Relaxed structures: Fm-3m Li2Te(111) on F-43m CdTe(111)B

4 cells of Li2Te(111) on 4 of CdTe(111)B, with [1-10] along [10-1]; the film is strained by +0.7% and +0.7% in the plane and −0.2% along its normal. The learned potential PET-MAD placed the film on the substrate, for up to three pairs of terminations. DFT then relaxed up to 6 Å on each side of the interface, with the rest of the substrate held and the rest of the film rigid, and the same atoms of each slab alone.

The interface (24 Cd, 40 Li and 44 Te atoms), relaxed in r2SCAN+rVV10:
108
Lattice="9.2304 0 0 4.6152 7.9938 0 0 0 51.2" pbc="T T F"
Te 6.928 1.641 6.53
Cd 11.536 4.221 6.507
Te 4.873 5.19 6.525
Te 8.969 5.186 6.52
Cd 9.428 7.893 6.506
Cd 13.668 7.9 6.506
Te 2.317 1.34 6.555
Cd 4.63 5.322 9.35
Cd 9.219 5.322 9.347
Cd 2.31 1.333 9.399
Cd 6.924 1.347 9.353
Te 4.615 2.665 10.322
Te 9.23 2.665 10.322
Te 6.923 6.662 10.322
Te 11.538 6.662 10.322
Cd 4.615 2.665 13.148
Cd 9.23 2.665 13.148
Cd 6.923 6.662 13.148
Cd 11.538 6.662 13.148
Te 0 0 14.09
Te 4.615 0 14.09
Te 2.308 3.997 14.09
Te 6.923 3.997 14.09
Cd 0 0 16.916
Cd 4.615 0 16.916
Cd 2.308 3.997 16.916
Cd 6.923 3.997 16.916
Te 2.308 1.332 17.858
Te 6.923 1.332 17.858
Te 4.615 5.329 17.858
Te 9.23 5.329 17.858
Cd 2.308 1.332 20.684
Cd 6.923 1.332 20.684
Cd 4.615 5.329 20.684
Cd 9.23 5.329 20.684
Te 4.612 2.665 21.598
Te 9.228 2.663 21.644
Te 6.918 6.659 21.6
Te 11.538 6.658 21.579
Cd 4.522 2.568 24.409
Cd 11.49 6.687 24.38
Cd 6.945 6.782 24.412
Cd 9.232 2.669 24.469
Te 6.847 4.028 25.293
Te 11.542 4.019 25.422
Te 9.241 7.976 25.433
Te 13.817 7.979 25.424
Li 4.329 5.5 26.791
Cd 7.02 3.906 28.086
Li 9.318 7.918 28.13
Li 9.266 0.099 28.186
Li 11.459 3.887 28.181
Te 4.644 2.632 29.141
Te 6.94 6.608 29.136
Te 11.653 6.574 29.093
Te 9.262 2.628 29.249
Li 6.948 1.22 30.103
Li 2.375 1.26 30.115
Li 9.315 5.326 30.1
Li 4.643 5.282 30.159
Li 11.606 6.593 31.923
Li 4.676 2.627 31.961
Li 9.246 2.628 32.021
Li 6.959 6.583 31.957
Te 2.351 1.276 32.878
Te 6.957 1.266 32.898
Te 4.66 5.272 32.92
Te 9.278 5.289 32.897
Li 2.349 3.941 33.833
Li 6.964 3.941 33.833
Li 4.656 7.938 33.833
Li 9.272 7.938 33.833
Li 2.349 1.276 35.701
Li 6.964 1.276 35.701
Li 4.656 5.273 35.701
Li 9.272 5.273 35.701
Te 2.349 3.941 36.635
Te 6.964 3.941 36.635
Te 4.656 7.938 36.635
Te 9.272 7.938 36.635
Li 4.656 2.609 37.569
Li 9.272 2.609 37.569
Li 6.964 6.606 37.569
Li 11.579 6.606 37.569
Li 2.349 3.941 39.437
Li 6.964 3.941 39.437
Li 4.656 7.938 39.437
Li 9.272 7.938 39.437
Te 4.656 2.609 40.371
Te 9.272 2.609 40.371
Te 6.964 6.606 40.371
Te 11.579 6.606 40.371
Li 2.348 1.276 41.301
Li 6.963 1.276 41.301
Li 4.655 5.272 41.301
Li 9.271 5.272 41.301
Li 4.664 2.614 43.152
Li 9.279 2.614 43.152
Li 6.972 6.611 43.152
Li 11.587 6.611 43.152
Te 2.354 1.278 44.109
Te 6.969 1.278 44.109
Te 4.661 5.275 44.109
Te 9.277 5.275 44.109
Li 2.356 3.944 44.758
Li 6.971 3.944 44.758
Li 4.663 7.941 44.758
Li 9.279 7.941 44.758

The strained slab of Fm-3m Li2Te(111) alone (40 Li and 20 Te atoms), relaxed in r2SCAN+rVV10:
60
Lattice="9.2304 0 0 4.6152 7.9938 0 0 0 30.24" pbc="T T F"
Li 2.358 3.947 7.02
Li 6.972 3.943 7.016
Li 4.664 7.938 7.017
Li 9.28 7.942 7.022
Te 4.664 2.611 7.66
Te 9.28 2.611 7.656
Te 6.971 6.608 7.662
Te 11.588 6.609 7.66
Li 2.361 1.281 8.617
Li 6.977 1.278 8.616
Li 4.672 5.277 8.622
Li 9.283 5.272 8.618
Li 4.659 2.608 10.464
Li 9.27 2.611 10.46
Li 6.964 6.607 10.464
Li 11.578 6.607 10.46
Te 2.35 1.277 11.399
Te 6.966 1.277 11.398
Te 4.657 5.275 11.399
Te 9.273 5.274 11.398
Li 2.35 3.942 12.298
Li 6.965 3.942 12.298
Li 4.658 7.939 12.298
Li 9.273 7.939 12.298
Li 2.35 1.278 14.166
Li 6.965 1.278 14.166
Li 4.658 5.275 14.166
Li 9.273 5.275 14.166
Te 2.35 3.942 15.1
Te 6.965 3.942 15.1
Te 4.658 7.939 15.1
Te 9.273 7.939 15.1
Li 4.658 2.61 16.034
Li 9.273 2.61 16.034
Li 6.965 6.607 16.034
Li 11.581 6.607 16.034
Li 2.35 3.942 17.902
Li 6.965 3.942 17.902
Li 4.658 7.939 17.902
Li 9.273 7.939 17.902
Te 4.658 2.61 18.837
Te 9.273 2.61 18.837
Te 6.965 6.607 18.837
Te 11.581 6.607 18.837
Li 2.349 1.277 19.766
Li 6.964 1.277 19.766
Li 4.657 5.274 19.766
Li 9.272 5.274 19.766
Li 4.665 2.615 21.618
Li 9.281 2.615 21.618
Li 6.973 6.612 21.618
Li 11.588 6.612 21.618
Te 2.355 1.28 22.574
Te 6.971 1.28 22.574
Te 4.663 5.276 22.574
Te 9.278 5.276 22.574
Li 2.357 3.946 23.224
Li 6.972 3.946 23.224
Li 4.665 7.942 23.224
Li 9.28 7.942 23.224

The interface (24 Cd, 40 Li and 44 Te atoms), relaxed in r2SCAN+rVV10:
108
Lattice="9.2304 0 0 4.6152 7.9938 0 0 0 56" pbc="T T F"
Te 2.315 3.997 7.457
Cd 2.31 1.56 9.145
Cd 4.422 5.212 9.152
Cd 9.438 5.221 9.154
Te 6.926 6.665 9.809
Cd 6.931 1.343 10.261
Te 4.593 2.676 10.471
Te 9.264 2.684 10.47
Te 11.545 6.642 10.468
Cd 4.615 2.665 13.241
Cd 9.23 2.665 13.241
Cd 6.923 6.662 13.241
Cd 11.538 6.662 13.241
Te 0 0 14.183
Te 4.615 0 14.183
Te 2.308 3.997 14.183
Te 6.923 3.997 14.183
Cd 0 0 17.009
Cd 4.615 0 17.009
Cd 2.308 3.997 17.009
Cd 6.923 3.997 17.009
Te 2.308 1.332 17.951
Te 6.923 1.332 17.951
Te 4.615 5.329 17.951
Te 9.23 5.329 17.951
Cd 2.308 1.332 20.777
Cd 6.923 1.332 20.777
Cd 4.615 5.329 20.777
Cd 9.23 5.329 20.777
Te 4.615 2.665 21.719
Te 9.23 2.665 21.719
Te 6.923 6.662 21.719
Te 11.538 6.662 21.719
Cd 4.602 2.679 24.542
Cd 9.2 2.678 24.541
Cd 6.907 6.659 24.541
Cd 11.524 6.673 24.54
Te 6.899 4.004 25.43
Te 4.581 0.016 25.496
Te 9.228 0.017 25.5
Te 11.513 3.988 25.496
Cd 6.875 4.004 28.235
Cd 11.49 4.571 28.26
Cd 9.685 7.723 28.264
Cd 13.32 7.718 28.259
Te 6.889 1.437 29.418
Te 4.65 5.286 29.416
Te 9.098 5.293 29.41
Li 6.86 1.331 32.278
Li 4.533 5.362 32.275
Li 9.184 5.36 32.275
Li 2.241 1.353 32.412
Te 4.547 2.683 32.948
Te 9.171 2.684 32.957
Te 6.86 6.689 32.953
Te 11.475 6.682 32.993
Li 4.566 0.014 33.946
Li 9.153 0.014 33.95
Li 6.859 4.02 33.923
Li 11.475 4.035 33.947
Li 4.547 2.686 35.778
Li 9.167 2.686 35.78
Li 6.857 6.687 35.779
Li 11.472 6.684 35.796
Te 4.549 0.025 36.733
Te 9.168 0.024 36.735
Te 6.857 4.02 36.72
Te 11.474 4.018 36.734
Li 2.244 1.357 37.66
Li 6.859 1.357 37.66
Li 4.552 5.353 37.66
Li 9.167 5.353 37.66
Li 4.552 0.024 39.528
Li 9.167 0.024 39.528
Li 6.859 4.021 39.528
Li 11.475 4.021 39.528
Te 2.244 1.357 40.462
Te 6.859 1.357 40.462
Te 4.552 5.353 40.462
Te 9.167 5.353 40.462
Li 4.552 2.689 41.396
Li 9.167 2.689 41.396
Li 6.859 6.686 41.396
Li 11.475 6.686 41.396
Li 2.244 1.357 43.264
Li 6.859 1.357 43.264
Li 4.552 5.353 43.264
Li 9.167 5.353 43.264
Te 4.552 2.689 44.198
Te 9.167 2.689 44.198
Te 6.859 6.686 44.198
Te 11.475 6.686 44.198
Li 4.551 0.025 45.128
Li 9.166 0.025 45.128
Li 6.858 4.022 45.128
Li 11.473 4.022 45.128
Li 4.559 2.684 46.979
Li 9.175 2.684 46.979
Li 6.867 6.681 46.979
Li 11.482 6.681 46.979
Te 4.557 0.022 47.935
Te 9.172 0.022 47.935
Te 6.864 4.019 47.935
Te 11.48 4.019 47.935
Li 2.251 1.353 48.585
Li 6.866 1.353 48.585
Li 4.559 5.35 48.585
Li 9.174 5.35 48.585
